Relaxed structures from a DFT study of these cases:
- Ti in place of one Si atom in the top plane of the Si/Ti-terminated Ti5Si3(0001) surface
- Ti in place of one Si atom 2.6 Å below the Si/Ti-terminated Ti5Si3(0001) surface
- Ti in place of one Si atom 5.1 Å below the Si/Ti-terminated Ti5Si3(0001) surface

They can include metastable forms, forms that only their symmetry keeps from distorting, and reference structures, such as a clean host or a free molecule. Many lattices were held, and may come from another functional. Learned potentials proposed many of the starting structures, and made any amorphous part.

A slab (17 Si and 29 Ti atoms), relaxed in rev-vdW-DF2 with the first 16 atoms held:
46
Lattice="7.4436 0 0 -3.7218 6.4463 0 0 0 26.3" pbc="T T F"
Si 2.915 0 5.5
Ti 5.585 0 5.5
Ti 0.929 1.609 5.5
Si -1.458 2.524 5.5
Si 2.264 3.922 5.5
Ti -2.793 4.837 5.5
Ti 3.722 2.149 6.776
Ti 0 4.298 6.776
Ti 1.858 0 8.052
Si 4.529 0 8.052
Ti -0.929 1.609 8.052
Si 1.458 2.524 8.052
Si -2.264 3.922 8.052
Ti 2.793 4.837 8.052
Ti 3.722 2.149 9.328
Ti 0 4.298 9.328
Si 2.922 0 10.603
Ti 5.599 0.001 10.602
Ti 0.921 1.598 10.603
Si -1.462 2.532 10.605
Si 2.261 3.916 10.603
Ti -2.799 4.848 10.597
Ti 3.722 2.148 11.876
Ti 0.001 4.297 11.876
Ti 1.849 0.004 13.148
Ti 2.794 4.847 13.148
Ti -0.931 1.613 13.167
Si 1.464 2.531 13.154
Si -2.266 3.926 13.154
Si 0.798 6.444 13.153
Ti 3.746 2.147 14.433
Ti -0.01 4.277 14.433
Ti 0.93 1.591 15.657
Si 2.246 3.887 15.679
Si -0.767 6.445 15.679
Ti 1.88 6.437 15.657
Si -1.485 2.573 15.842
Ti -2.814 4.875 15.762
Ti 3.719 2.119 17.137
Ti 0.028 4.284 17.137
Ti -0.731 1.266 17.966
Ti 2.841 4.822 18.064
Ti -1.874 6.396 18.064
Si 1.458 2.483 18.304
Si 0.842 6.425 18.302
Ti -2.159 3.742 18.353

A slab (17 Si and 29 Ti atoms), relaxed in rev-vdW-DF2 with the first 16 atoms held:
46
Lattice="7.4436 0 0 -3.7218 6.4463 0 0 0 26.3" pbc="T T F"
Si 2.915 0 5.5
Ti 5.585 0 5.5
Ti 0.929 1.609 5.5
Si -1.458 2.524 5.5
Si 2.264 3.922 5.5
Ti -2.793 4.837 5.5
Ti 3.722 2.149 6.776
Ti 0 4.298 6.776
Ti 1.858 0 8.052
Si 4.529 0 8.052
Ti -0.929 1.609 8.052
Si 1.458 2.524 8.052
Si -2.264 3.922 8.052
Ti 2.793 4.837 8.052
Ti 3.722 2.149 9.328
Ti 0 4.298 9.328
Si 2.915 0 10.594
Ti 5.583 0 10.632
Ti 0.917 1.598 10.589
Si -1.461 2.532 10.607
Si 2.261 3.914 10.607
Ti 4.639 4.848 10.589
Ti 3.729 2.132 11.873
Ti 0.007 4.314 11.873
Ti 1.805 0 13.136
Ti -0.924 1.604 13.137
Si 1.458 2.531 13.138
Si 5.18 3.915 13.139
Ti 2.798 4.842 13.138
Si 4.498 0 13.274
Ti 3.723 2.176 14.429
Ti 0.002 4.27 14.429
Ti 0.926 1.548 15.705
Si -1.47 2.563 15.7
Si 2.251 3.881 15.702
Ti -2.796 4.898 15.707
Ti 2.094 6.445 15.704
Ti 3.119 0 15.754
Ti 3.718 2.225 17.175
Ti -0.007 4.22 17.175
Ti 1.823 -0.001 18.1
Ti 6.493 1.629 18.103
Ti 2.771 4.815 18.105
Si 0.789 6.445 18.117
Si 1.427 2.486 18.343
Si 5.148 3.96 18.347

A slab (17 Si and 29 Ti atoms), relaxed in rev-vdW-DF2 with the first 16 atoms held:
46
Lattice="7.4436 0 0 -3.7218 6.4463 0 0 0 26.3" pbc="T T F"
Si 2.915 0 5.5
Ti 5.585 0 5.5
Ti 0.929 1.609 5.5
Si -1.458 2.524 5.5
Si 2.264 3.922 5.5
Ti -2.793 4.837 5.5
Ti 3.722 2.149 6.776
Ti 0 4.298 6.776
Ti 1.858 0 8.052
Si 4.529 0 8.052
Ti -0.929 1.609 8.052
Si 1.458 2.524 8.052
Si -2.264 3.922 8.052
Ti 2.793 4.837 8.052
Ti 3.722 2.149 9.328
Ti 0 4.298 9.328
Si 2.92 0.003 10.594
Ti 5.596 0.001 10.583
Ti 0.923 1.601 10.583
Si 2.259 3.919 10.594
Ti -2.825 4.892 10.58
Si -1.478 2.56 10.714
Ti 3.694 2.123 11.872
Ti 0.036 4.308 11.873
Ti -0.837 1.449 13.175
Si 1.475 2.532 13.161
Ti -2.192 3.796 13.191
Ti 2.835 4.862 13.172
Ti -1.907 6.422 13.172
Si 0.792 6.435 13.16
Ti 3.691 2.114 14.459
Ti 0.046 4.307 14.459
Si -1.485 2.572 15.603
Ti 0.921 1.582 15.73
Si 2.248 3.889 15.738
Si -0.771 6.444 15.738
Ti 1.89 6.439 15.73
Ti -2.827 4.896 15.75
Ti 3.725 2.144 17.188
Ti 0.002 4.293 17.188
Ti -0.947 1.64 18.042
Ti 2.781 4.814 18.114
Ti -1.839 6.445 18.114
Si 4.572 0.003 18.311
Si 1.433 2.488 18.31
Si -2.279 3.947 18.319
